Relaxed structures from a DFT study of these cases:
- the reaction PhSH → SPh* + H* (by S-H scission, on the surface's metal atoms; PhSH = benzenethiol) on bare TiN(100)
- the reaction PhSH → SH* + C6H5* (PhSH = benzenethiol) on bare TiN(100)
- the reaction PhSH → SPh* + H* (by S-H scission, with the H going to the surface's N; PhSH = benzenethiol) on bare TiN(100)
- benzenethiol adsorbed on bare TiN(100)

They can include metastable forms and reference structures, such as a clean host or a free molecule. Learned potentials proposed many of the starting structures, and made any amorphous part.

A slab (C6H6N52STi52), relaxed in r2SCAN+rVV10 with the first 52 atoms held:
117
Lattice="10.77 0 0 0 10.77 0 0 0 27.5" pbc="T T F"
N 0 0 6
Ti 2.071 0.414 6
N 4.142 0.828 6
Ti 6.214 1.243 6
N 8.285 1.657 6
Ti 10.356 2.071 6
N 1.657 2.485 6
Ti 3.728 2.9 6
N 5.799 3.314 6
Ti 7.87 3.728 6
N 9.942 4.142 6
Ti 1.243 4.557 6
N 3.314 4.971 6
Ti 5.385 5.385 6
N 7.456 5.799 6
Ti 9.527 6.214 6
N 0.828 6.628 6
Ti 2.9 7.042 6
N 4.971 7.456 6
Ti 7.042 7.87 6
N 9.113 8.285 6
Ti 0.414 8.699 6
N 2.485 9.113 6
Ti 4.557 9.527 6
N 6.628 9.942 6
Ti 8.699 10.356 6
Ti 0 0 8.112
N 2.071 0.414 8.112
Ti 4.142 0.828 8.112
N 6.214 1.243 8.112
Ti 8.285 1.657 8.112
N 10.356 2.071 8.112
Ti 1.657 2.485 8.112
N 3.728 2.9 8.112
Ti 5.799 3.314 8.112
N 7.87 3.728 8.112
Ti 9.942 4.142 8.112
N 1.243 4.557 8.112
Ti 3.314 4.971 8.112
N 5.385 5.385 8.112
Ti 7.456 5.799 8.112
N 9.527 6.214 8.112
Ti 0.828 6.628 8.112
N 2.9 7.042 8.112
Ti 4.971 7.456 8.112
N 7.042 7.87 8.112
Ti 9.113 8.285 8.112
N 0.414 8.699 8.112
Ti 2.485 9.113 8.112
N 4.557 9.527 8.112
Ti 6.628 9.942 8.112
N 8.699 10.356 8.112
Ti 2.066 0.413 10.232
N 4.142 0.828 10.241
Ti 6.216 1.244 10.229
N 8.285 1.656 10.245
Ti 10.353 2.061 10.228
N 1.656 2.485 10.239
Ti 3.729 2.899 10.225
N 5.801 3.315 10.241
Ti 7.87 3.73 10.227
N 9.941 4.143 10.242
Ti 1.243 4.555 10.226
N 3.314 4.971 10.24
Ti 5.386 5.385 10.227
N 7.458 5.8 10.244
Ti 9.525 6.229 10.236
N 0.826 6.628 10.244
Ti 2.894 7.041 10.223
N 4.973 7.457 10.243
Ti 7.059 7.873 10.239
N 9.113 8.287 10.236
Ti 0.398 8.701 10.247
N 2.482 9.112 10.242
Ti 4.557 9.527 10.22
N 6.63 9.942 10.24
Ti 8.709 10.347 10.235
N 0 10.768 10.243
Ti 4.141 0.828 12.236
Ti 1.656 2.487 12.233
Ti 5.8 3.311 12.238
Ti 9.941 4.141 12.234
Ti 3.316 4.969 12.236
Ti 7.455 5.795 12.238
Ti 0.831 6.623 12.239
Ti 4.97 7.457 12.236
Ti 2.488 9.111 12.234
Ti 6.62 9.946 12.229
Ti 0.008 0.012 12.263
Ti 8.287 1.656 12.254
Ti 9.113 8.285 12.298
N 8.694 10.362 12.338
N 2.08 0.416 12.391
N 6.211 1.242 12.398
N 10.355 2.075 12.357
N 3.729 2.9 12.395
N 7.869 3.73 12.396
N 1.244 4.554 12.397
N 5.384 5.384 12.394
N 9.531 6.203 12.391
N 2.902 7.04 12.393
N 7.029 7.871 12.394
N 0.429 8.696 12.394
N 4.556 9.528 12.392
S 9.139 8.445 14.998
H 0.816 9.859 15.14
H 7.81 8.5 15.216
C 9.457 10.169 15.246
C 0.02 10.588 15.234
H 7.393 0.018 15.373
C 8.43 0.335 15.381
C 0.319 1.173 15.387
H 1.358 1.485 15.389
C 8.745 1.685 15.526
C 10.071 2.106 15.542
H 7.943 2.407 15.634
H 10.308 3.157 15.658

A slab (C6H6N52STi52), relaxed in r2SCAN+rVV10 with the first 52 atoms held:
117
Lattice="10.77 0 0 0 10.77 0 0 0 27.5" pbc="T T F"
N 0 0 6
Ti 2.071 0.414 6
N 4.142 0.828 6
Ti 6.214 1.243 6
N 8.285 1.657 6
Ti 10.356 2.071 6
N 1.657 2.485 6
Ti 3.728 2.9 6
N 5.799 3.314 6
Ti 7.87 3.728 6
N 9.942 4.142 6
Ti 1.243 4.557 6
N 3.314 4.971 6
Ti 5.385 5.385 6
N 7.456 5.799 6
Ti 9.527 6.214 6
N 0.828 6.628 6
Ti 2.9 7.042 6
N 4.971 7.456 6
Ti 7.042 7.87 6
N 9.113 8.285 6
Ti 0.414 8.699 6
N 2.485 9.113 6
Ti 4.557 9.527 6
N 6.628 9.942 6
Ti 8.699 10.356 6
Ti 0 0 8.112
N 2.071 0.414 8.112
Ti 4.142 0.828 8.112
N 6.214 1.243 8.112
Ti 8.285 1.657 8.112
N 10.356 2.071 8.112
Ti 1.657 2.485 8.112
N 3.728 2.9 8.112
Ti 5.799 3.314 8.112
N 7.87 3.728 8.112
Ti 9.942 4.142 8.112
N 1.243 4.557 8.112
Ti 3.314 4.971 8.112
N 5.385 5.385 8.112
Ti 7.456 5.799 8.112
N 9.527 6.214 8.112
Ti 0.828 6.628 8.112
N 2.9 7.042 8.112
Ti 4.971 7.456 8.112
N 7.042 7.87 8.112
Ti 9.113 8.285 8.112
N 0.414 8.699 8.112
Ti 2.485 9.113 8.112
N 4.557 9.527 8.112
Ti 6.628 9.942 8.112
N 8.699 10.356 8.112
Ti 2.072 0.413 10.226
N 4.142 0.828 10.241
Ti 6.213 1.243 10.223
N 8.285 1.656 10.242
Ti 10.355 2.066 10.225
N 1.657 2.485 10.24
Ti 3.728 2.901 10.227
N 5.8 3.315 10.239
Ti 7.87 3.735 10.229
N 9.941 4.144 10.243
Ti 1.242 4.556 10.225
N 3.315 4.973 10.239
Ti 5.39 5.391 10.231
N 7.457 5.8 10.243
Ti 9.519 6.227 10.24
N 0.826 6.627 10.245
Ti 2.901 7.044 10.226
N 4.973 7.458 10.244
Ti 7.055 7.866 10.24
N 9.113 8.283 10.237
Ti 0.399 8.695 10.241
N 2.483 9.112 10.244
Ti 4.558 9.524 10.226
N 6.629 9.94 10.242
Ti 8.701 10.34 10.236
N 0 10.767 10.243
Ti 0.001 0.002 12.238
Ti 4.142 0.829 12.236
Ti 8.285 1.657 12.235
Ti 1.658 2.486 12.236
Ti 5.799 3.311 12.233
Ti 9.943 4.14 12.234
Ti 3.316 4.971 12.233
Ti 0.835 6.624 12.236
Ti 2.486 9.111 12.239
Ti 6.621 9.948 12.232
Ti 7.447 5.789 12.264
Ti 4.973 7.458 12.255
N 7.033 7.87 12.343
Ti 9.106 8.289 12.3
N 2.071 0.416 12.392
N 6.212 1.244 12.395
N 10.358 2.071 12.392
N 3.729 2.901 12.397
N 7.872 3.721 12.393
N 1.244 4.554 12.393
N 5.381 5.383 12.354
N 9.535 6.202 12.389
N 2.898 7.04 12.395
N 0.426 8.701 12.4
N 4.554 9.532 12.396
N 8.695 10.368 12.382
S 8.964 8.278 14.994
H 8.528 5.373 15.13
C 7.576 5.883 15.232
C 7.525 7.278 15.252
H 9.868 7.313 15.257
H 6.455 4.062 15.395
C 6.401 5.146 15.387
C 6.298 7.932 15.374
H 6.257 9.016 15.381
C 5.177 5.793 15.515
C 5.128 7.184 15.489
H 4.265 5.217 15.617
H 4.177 7.697 15.581

A slab (C6H6N52STi52), relaxed in r2SCAN+rVV10 with the first 52 atoms held:
117
Lattice="10.77 0 0 0 10.77 0 0 0 27.5" pbc="T T F"
N 0 0 6
Ti 2.071 0.414 6
N 4.142 0.828 6
Ti 6.214 1.243 6
N 8.285 1.657 6
Ti 10.356 2.071 6
N 1.657 2.485 6
Ti 3.728 2.9 6
N 5.799 3.314 6
Ti 7.87 3.728 6
N 9.942 4.142 6
Ti 1.243 4.557 6
N 3.314 4.971 6
Ti 5.385 5.385 6
N 7.456 5.799 6
Ti 9.527 6.214 6
N 0.828 6.628 6
Ti 2.9 7.042 6
N 4.971 7.456 6
Ti 7.042 7.87 6
N 9.113 8.285 6
Ti 0.414 8.699 6
N 2.485 9.113 6
Ti 4.557 9.527 6
N 6.628 9.942 6
Ti 8.699 10.356 6
Ti 0 0 8.112
N 2.071 0.414 8.112
Ti 4.142 0.828 8.112
N 6.214 1.243 8.112
Ti 8.285 1.657 8.112
N 10.356 2.071 8.112
Ti 1.657 2.485 8.112
N 3.728 2.9 8.112
Ti 5.799 3.314 8.112
N 7.87 3.728 8.112
Ti 9.942 4.142 8.112
N 1.243 4.557 8.112
Ti 3.314 4.971 8.112
N 5.385 5.385 8.112
Ti 7.456 5.799 8.112
N 9.527 6.214 8.112
Ti 0.828 6.628 8.112
N 2.9 7.042 8.112
Ti 4.971 7.456 8.112
N 7.042 7.87 8.112
Ti 9.113 8.285 8.112
N 0.414 8.699 8.112
Ti 2.485 9.113 8.112
N 4.557 9.527 8.112
Ti 6.628 9.942 8.112
N 8.699 10.356 8.112
N 10.768 0 10.242
Ti 2.086 0.418 10.234
Ti 6.208 1.242 10.209
N 8.284 1.655 10.243
Ti 10.348 2.074 10.229
N 1.661 2.485 10.245
Ti 3.753 2.891 10.237
N 5.798 3.313 10.241
Ti 7.85 3.71 10.232
Ti 1.238 4.552 10.236
N 3.314 4.969 10.245
Ti 5.39 5.37 10.225
N 7.455 5.8 10.244
Ti 9.526 6.201 10.234
N 0.828 6.625 10.243
Ti 2.901 7.046 10.228
N 4.971 7.458 10.246
Ti 7.036 7.889 10.226
N 9.11 8.283 10.244
Ti 0.412 8.697 10.226
N 2.491 9.117 10.245
Ti 4.58 9.549 10.243
Ti 8.669 10.362 10.233
N 4.144 0.83 10.255
N 9.935 4.137 10.254
N 6.628 9.945 10.253
Ti 0.005 0 12.229
N 6.215 1.247 12.214
Ti 1.654 2.482 12.238
Ti 3.315 4.971 12.238
Ti 7.456 5.795 12.236
Ti 0.824 6.623 12.239
Ti 4.973 7.467 12.238
Ti 9.11 8.284 12.236
Ti 2.481 9.116 12.237
Ti 4.161 0.832 12.325
Ti 8.276 1.648 12.298
N 7.865 3.746 12.318
Ti 9.933 4.124 12.279
N 8.722 10.339 12.349
N 2.074 0.413 12.403
N 10.355 2.059 12.376
N 3.712 2.918 12.36
Ti 5.797 3.315 12.417
N 1.242 4.555 12.397
N 5.382 5.387 12.386
N 9.523 6.213 12.391
N 2.898 7.042 12.389
N 7.043 7.874 12.393
N 0.415 8.695 12.39
N 4.551 9.51 12.374
Ti 6.634 9.957 12.439
C 5.978 2.767 14.596
C 6.631 10.652 14.61
C 7.661 0.929 14.787
C 4.968 1.713 14.836
C 7.354 2.263 14.8
C 5.27 0.384 14.851
H 8.678 0.618 15.009
H 3.964 2.033 15.103
H 5.781 3.687 15.15
H 4.498 10.439 15.12
S 8.592 3.515 15.159
H 6.862 9.733 15.157
H 9.181 2.887 16.194

A slab (C6H6N52STi52), relaxed in r2SCAN+rVV10 with the first 52 atoms held:
117
Lattice="10.77 0 0 0 10.77 0 0 0 27.5" pbc="T T F"
N 0 0 6
Ti 2.071 0.414 6
N 4.142 0.828 6
Ti 6.214 1.243 6
N 8.285 1.657 6
Ti 10.356 2.071 6
N 1.657 2.485 6
Ti 3.728 2.9 6
N 5.799 3.314 6
Ti 7.87 3.728 6
N 9.942 4.142 6
Ti 1.243 4.557 6
N 3.314 4.971 6
Ti 5.385 5.385 6
N 7.456 5.799 6
Ti 9.527 6.214 6
N 0.828 6.628 6
Ti 2.9 7.042 6
N 4.971 7.456 6
Ti 7.042 7.87 6
N 9.113 8.285 6
Ti 0.414 8.699 6
N 2.485 9.113 6
Ti 4.557 9.527 6
N 6.628 9.942 6
Ti 8.699 10.356 6
Ti 0 0 8.112
N 2.071 0.414 8.112
Ti 4.142 0.828 8.112
N 6.214 1.243 8.112
Ti 8.285 1.657 8.112
N 10.356 2.071 8.112
Ti 1.657 2.485 8.112
N 3.728 2.9 8.112
Ti 5.799 3.314 8.112
N 7.87 3.728 8.112
Ti 9.942 4.142 8.112
N 1.243 4.557 8.112
Ti 3.314 4.971 8.112
N 5.385 5.385 8.112
Ti 7.456 5.799 8.112
N 9.527 6.214 8.112
Ti 0.828 6.628 8.112
N 2.9 7.042 8.112
Ti 4.971 7.456 8.112
N 7.042 7.87 8.112
Ti 9.113 8.285 8.112
N 0.414 8.699 8.112
Ti 2.485 9.113 8.112
N 4.557 9.527 8.112
Ti 6.628 9.942 8.112
N 8.699 10.356 8.112
N 10.764 0.003 10.246
Ti 2.066 0.416 10.228
N 4.145 0.832 10.245
Ti 6.226 1.272 10.242
Ti 10.334 2.09 10.241
N 1.656 2.485 10.244
Ti 3.747 2.905 10.226
Ti 7.871 3.725 10.21
N 9.94 4.139 10.244
Ti 1.225 4.548 10.225
N 3.314 4.97 10.243
Ti 5.405 5.362 10.236
N 7.456 5.798 10.249
Ti 9.518 6.185 10.234
N 0.826 6.624 10.242
Ti 2.902 7.04 10.223
N 4.975 7.453 10.242
Ti 7.05 7.864 10.229
Ti 0.405 8.695 10.232
N 2.484 9.113 10.241
Ti 4.56 9.534 10.226
N 6.629 9.947 10.245
Ti 8.694 10.364 10.24
N 8.285 1.657 10.256
N 5.803 3.316 10.252
N 9.111 8.28 10.25
Ti 4.144 0.833 12.239
Ti 1.647 2.485 12.236
N 7.877 3.731 12.216
Ti 3.322 4.971 12.233
Ti 0.831 6.625 12.233
Ti 4.971 7.462 12.23
Ti 2.485 9.113 12.235
Ti 6.632 9.94 12.239
Ti 10.765 10.759 12.239
Ti 8.285 1.674 12.329
Ti 7.454 5.789 12.312
N 9.539 6.22 12.328
Ti 9.101 8.274 12.262
N 2.071 0.412 12.389
N 6.197 1.229 12.366
N 10.379 2.062 12.362
N 3.73 2.901 12.392
Ti 5.81 3.32 12.432
Ti 9.936 4.146 12.427
N 1.243 4.556 12.386
N 5.36 5.398 12.351
N 2.899 7.043 12.386
N 7.035 7.867 12.382
N 0.416 8.695 12.395
N 4.553 9.528 12.389
N 8.696 10.357 12.405
C 6.455 3.555 14.595
C 9.369 4.048 14.623
C 7.431 2.484 14.83
C 8.776 2.707 14.829
C 7.027 4.903 14.791
H 10.136 6.678 14.833
C 8.381 5.121 14.853
H 6.354 5.717 15.048
H 7.059 1.497 15.088
H 9.447 1.896 15.099
H 5.509 3.412 15.124
H 10.292 4.193 15.188
S 8.942 6.682 15.469

A slab (C6H6N52STi52), relaxed in r2SCAN+rVV10 with the first 52 atoms held:
117
Lattice="10.77 0 0 0 10.77 0 0 0 27.5" pbc="T T F"
N 0 0 6
Ti 2.071 0.414 6
N 4.142 0.828 6
Ti 6.214 1.243 6
N 8.285 1.657 6
Ti 10.356 2.071 6
N 1.657 2.485 6
Ti 3.728 2.9 6
N 5.799 3.314 6
Ti 7.87 3.728 6
N 9.942 4.142 6
Ti 1.243 4.557 6
N 3.314 4.971 6
Ti 5.385 5.385 6
N 7.456 5.799 6
Ti 9.527 6.214 6
N 0.828 6.628 6
Ti 2.9 7.042 6
N 4.971 7.456 6
Ti 7.042 7.87 6
N 9.113 8.285 6
Ti 0.414 8.699 6
N 2.485 9.113 6
Ti 4.557 9.527 6
N 6.628 9.942 6
Ti 8.699 10.356 6
Ti 0 0 8.112
N 2.071 0.414 8.112
Ti 4.142 0.828 8.112
N 6.214 1.243 8.112
Ti 8.285 1.657 8.112
N 10.356 2.071 8.112
Ti 1.657 2.485 8.112
N 3.728 2.9 8.112
Ti 5.799 3.314 8.112
N 7.87 3.728 8.112
Ti 9.942 4.142 8.112
N 1.243 4.557 8.112
Ti 3.314 4.971 8.112
N 5.385 5.385 8.112
Ti 7.456 5.799 8.112
N 9.527 6.214 8.112
Ti 0.828 6.628 8.112
N 2.9 7.042 8.112
Ti 4.971 7.456 8.112
N 7.042 7.87 8.112
Ti 9.113 8.285 8.112
N 0.414 8.699 8.112
Ti 2.485 9.113 8.112
N 4.557 9.527 8.112
Ti 6.628 9.942 8.112
N 8.699 10.356 8.112
Ti 2.067 0.412 10.231
N 4.142 0.828 10.242
Ti 6.217 1.245 10.229
N 8.285 1.654 10.245
Ti 10.352 2.062 10.227
N 1.656 2.485 10.24
Ti 3.73 2.9 10.225
N 5.801 3.315 10.241
Ti 7.871 3.728 10.227
N 9.94 4.144 10.242
Ti 1.24 4.554 10.225
N 3.313 4.971 10.24
Ti 5.386 5.386 10.227
N 7.457 5.8 10.244
Ti 9.524 6.231 10.241
N 0.826 6.628 10.244
Ti 2.895 7.041 10.223
N 4.973 7.457 10.242
Ti 7.058 7.874 10.236
N 9.114 8.286 10.236
Ti 0.398 8.702 10.243
N 2.482 9.111 10.243
Ti 4.557 9.527 10.22
N 6.629 9.942 10.242
Ti 8.708 10.345 10.241
N 0 10.769 10.243
Ti 4.14 0.829 12.236
Ti 1.656 2.488 12.233
Ti 5.801 3.311 12.237
Ti 9.94 4.142 12.235
Ti 3.316 4.969 12.236
Ti 7.454 5.797 12.239
Ti 0.833 6.622 12.236
Ti 4.97 7.456 12.235
Ti 2.489 9.11 12.234
Ti 6.618 9.946 12.232
Ti 0.008 0.011 12.264
Ti 8.287 1.654 12.255
Ti 9.104 8.29 12.301
N 8.695 10.364 12.344
N 2.079 0.415 12.393
N 6.21 1.243 12.397
N 10.356 2.075 12.356
N 3.728 2.9 12.394
N 7.868 3.73 12.395
N 1.244 4.555 12.397
N 5.384 5.384 12.393
N 9.531 6.202 12.399
N 2.901 7.04 12.393
N 7.028 7.868 12.382
N 0.428 8.696 12.388
N 4.555 9.527 12.393
S 9.047 8.429 14.991
H 0.818 9.901 15.132
C 10.765 10.599 15.237
H 10.27 7.941 15.282
C 9.448 10.134 15.257
C 8.39 0.264 15.385
C 0.247 1.193 15.394
H 1.275 1.541 15.402
H 7.366 10.675 15.394
C 8.654 1.627 15.504
C 9.966 2.092 15.528
H 7.828 2.322 15.604
H 10.166 3.152 15.635

A slab (C6H6N52STi52), relaxed in r2SCAN+rVV10 with the first 52 atoms held:
117
Lattice="10.77 0 0 0 10.77 0 0 0 27.5" pbc="T T F"
N 0 0 6
Ti 2.071 0.414 6
N 4.142 0.828 6
Ti 6.214 1.243 6
N 8.285 1.657 6
Ti 10.356 2.071 6
N 1.657 2.485 6
Ti 3.728 2.9 6
N 5.799 3.314 6
Ti 7.87 3.728 6
N 9.942 4.142 6
Ti 1.243 4.557 6
N 3.314 4.971 6
Ti 5.385 5.385 6
N 7.456 5.799 6
Ti 9.527 6.214 6
N 0.828 6.628 6
Ti 2.9 7.042 6
N 4.971 7.456 6
Ti 7.042 7.87 6
N 9.113 8.285 6
Ti 0.414 8.699 6
N 2.485 9.113 6
Ti 4.557 9.527 6
N 6.628 9.942 6
Ti 8.699 10.356 6
Ti 0 0 8.112
N 2.071 0.414 8.112
Ti 4.142 0.828 8.112
N 6.214 1.243 8.112
Ti 8.285 1.657 8.112
N 10.356 2.071 8.112
Ti 1.657 2.485 8.112
N 3.728 2.9 8.112
Ti 5.799 3.314 8.112
N 7.87 3.728 8.112
Ti 9.942 4.142 8.112
N 1.243 4.557 8.112
Ti 3.314 4.971 8.112
N 5.385 5.385 8.112
Ti 7.456 5.799 8.112
N 9.527 6.214 8.112
Ti 0.828 6.628 8.112
N 2.9 7.042 8.112
Ti 4.971 7.456 8.112
N 7.042 7.87 8.112
Ti 9.113 8.285 8.112
N 0.414 8.699 8.112
Ti 2.485 9.113 8.112
N 4.557 9.527 8.112
Ti 6.628 9.942 8.112
N 8.699 10.356 8.112
Ti 2.038 0.406 10.23
N 4.137 0.83 10.244
Ti 6.222 1.253 10.221
N 8.286 1.657 10.246
Ti 10.358 2.03 10.224
N 1.657 2.481 10.244
Ti 3.733 2.9 10.233
N 5.803 3.319 10.247
Ti 7.869 3.748 10.239
N 9.944 4.135 10.242
Ti 1.246 4.548 10.228
N 3.32 4.971 10.24
Ti 5.404 5.389 10.241
Ti 9.516 6.228 10.21
N 0.826 6.631 10.241
Ti 2.897 7.041 10.219
N 4.97 7.46 10.239
Ti 7.053 7.865 10.216
Ti 0.392 8.723 10.239
N 2.479 9.111 10.244
Ti 4.55 9.533 10.228
N 6.632 9.946 10.242
Ti 8.729 10.341 10.238
N 7.46 5.805 10.27
N 9.109 8.282 10.274
N 10.767 10.764 10.251
Ti 4.152 0.834 12.235
Ti 8.285 1.655 12.243
Ti 1.655 2.474 12.244
Ti 5.811 3.33 12.249
Ti 9.946 4.14 12.228
Ti 3.314 4.968 12.238
Ti 0.841 6.619 12.227
Ti 4.961 7.459 12.231
Ti 2.483 9.12 12.245
Ti 6.618 9.949 12.228
N 2.087 0.415 12.341
N 10.353 2.071 12.344
N 9.581 6.177 12.255
N 6.989 7.907 12.27
N 6.214 1.25 12.384
N 3.732 2.901 12.388
N 7.882 3.731 12.395
N 1.249 4.548 12.387
N 5.388 5.396 12.402
Ti 7.478 5.835 12.374
N 2.898 7.041 12.383
Ti 9.087 8.249 12.38
N 0.411 8.683 12.372
N 4.548 9.535 12.388
N 8.68 10.347 12.385
Ti 10.751 10.75 12.504
S 8.451 6.92 14.597
C 0.144 0.081 14.653
H 10.288 2.139 14.875
H 0.8 8.805 14.902
H 7.445 7.609 15.172
C 10.657 1.252 15.387
C 0.613 9.755 15.4
C 0.085 1.332 16.764
C 0.822 9.822 16.774
H 10.638 2.257 17.289
H 1.18 8.949 17.309
C 0.56 0.23 17.463
H 0.72 0.287 18.534

A slab (C6H6N52STi52), relaxed in r2SCAN+rVV10 with the first 52 atoms held:
117
Lattice="10.77 0 0 0 10.77 0 0 0 27.5" pbc="T T F"
N 0 0 6
Ti 2.071 0.414 6
N 4.142 0.828 6
Ti 6.214 1.243 6
N 8.285 1.657 6
Ti 10.356 2.071 6
N 1.657 2.485 6
Ti 3.728 2.9 6
N 5.799 3.314 6
Ti 7.87 3.728 6
N 9.942 4.142 6
Ti 1.243 4.557 6
N 3.314 4.971 6
Ti 5.385 5.385 6
N 7.456 5.799 6
Ti 9.527 6.214 6
N 0.828 6.628 6
Ti 2.9 7.042 6
N 4.971 7.456 6
Ti 7.042 7.87 6
N 9.113 8.285 6
Ti 0.414 8.699 6
N 2.485 9.113 6
Ti 4.557 9.527 6
N 6.628 9.942 6
Ti 8.699 10.356 6
Ti 0 0 8.112
N 2.071 0.414 8.112
Ti 4.142 0.828 8.112
N 6.214 1.243 8.112
Ti 8.285 1.657 8.112
N 10.356 2.071 8.112
Ti 1.657 2.485 8.112
N 3.728 2.9 8.112
Ti 5.799 3.314 8.112
N 7.87 3.728 8.112
Ti 9.942 4.142 8.112
N 1.243 4.557 8.112
Ti 3.314 4.971 8.112
N 5.385 5.385 8.112
Ti 7.456 5.799 8.112
N 9.527 6.214 8.112
Ti 0.828 6.628 8.112
N 2.9 7.042 8.112
Ti 4.971 7.456 8.112
N 7.042 7.87 8.112
Ti 9.113 8.285 8.112
N 0.414 8.699 8.112
Ti 2.485 9.113 8.112
N 4.557 9.527 8.112
Ti 6.628 9.942 8.112
N 8.699 10.356 8.112
Ti 2.071 0.404 10.227
N 4.147 0.824 10.247
Ti 6.227 1.228 10.249
N 8.288 1.66 10.243
Ti 10.355 2.07 10.229
N 1.657 2.488 10.244
Ti 3.728 2.894 10.23
N 5.8 3.31 10.243
Ti 7.872 3.726 10.227
N 9.941 4.147 10.246
Ti 1.235 4.587 10.235
N 3.31 4.97 10.245
Ti 5.377 5.384 10.226
N 7.46 5.801 10.243
Ti 9.554 6.232 10.236
N 0.822 6.63 10.242
Ti 2.859 7.038 10.227
N 4.965 7.454 10.243
Ti 7.057 7.883 10.221
N 2.483 9.11 10.248
Ti 4.57 9.528 10.233
Ti 8.702 10.356 10.211
N 0.005 10.765 10.247
N 9.112 8.288 10.268
Ti 0.4 8.675 10.252
N 6.634 9.939 10.263
Ti 4.155 0.817 12.244
Ti 1.659 2.475 12.235
Ti 5.798 3.312 12.238
Ti 9.946 4.147 12.245
Ti 3.304 4.971 12.244
Ti 7.451 5.791 12.229
Ti 4.969 7.454 12.23
Ti 2.482 9.11 12.246
N 8.728 10.399 12.21
Ti 0.006 0.013 12.275
Ti 8.298 1.669 12.278
N 10.364 2.08 12.34
N 7.014 7.83 12.305
Ti 6.654 9.923 12.346
N 2.083 0.413 12.384
N 6.213 1.242 12.399
N 3.729 2.898 12.39
N 7.866 3.734 12.384
N 1.243 4.543 12.366
N 5.377 5.38 12.387
N 9.508 6.215 12.378
N 2.906 7.042 12.359
Ti 9.082 8.298 12.352
N 0.412 8.706 12.382
N 4.561 9.517 12.393
Ti 0.81 6.644 12.475
H 0.851 6.621 14.232
S 7.922 9.239 14.633
H 7.238 1.252 15.031
H 10.759 9.566 15.018
C 8.898 10.652 14.965
C 8.318 1.162 15.078
C 10.3 10.549 15.071
C 0.305 0.909 15.344
C 9.109 2.281 15.351
H 1.378 0.795 15.458
C 10.487 2.162 15.495
H 8.632 3.249 15.471
H 0.321 3.034 15.719
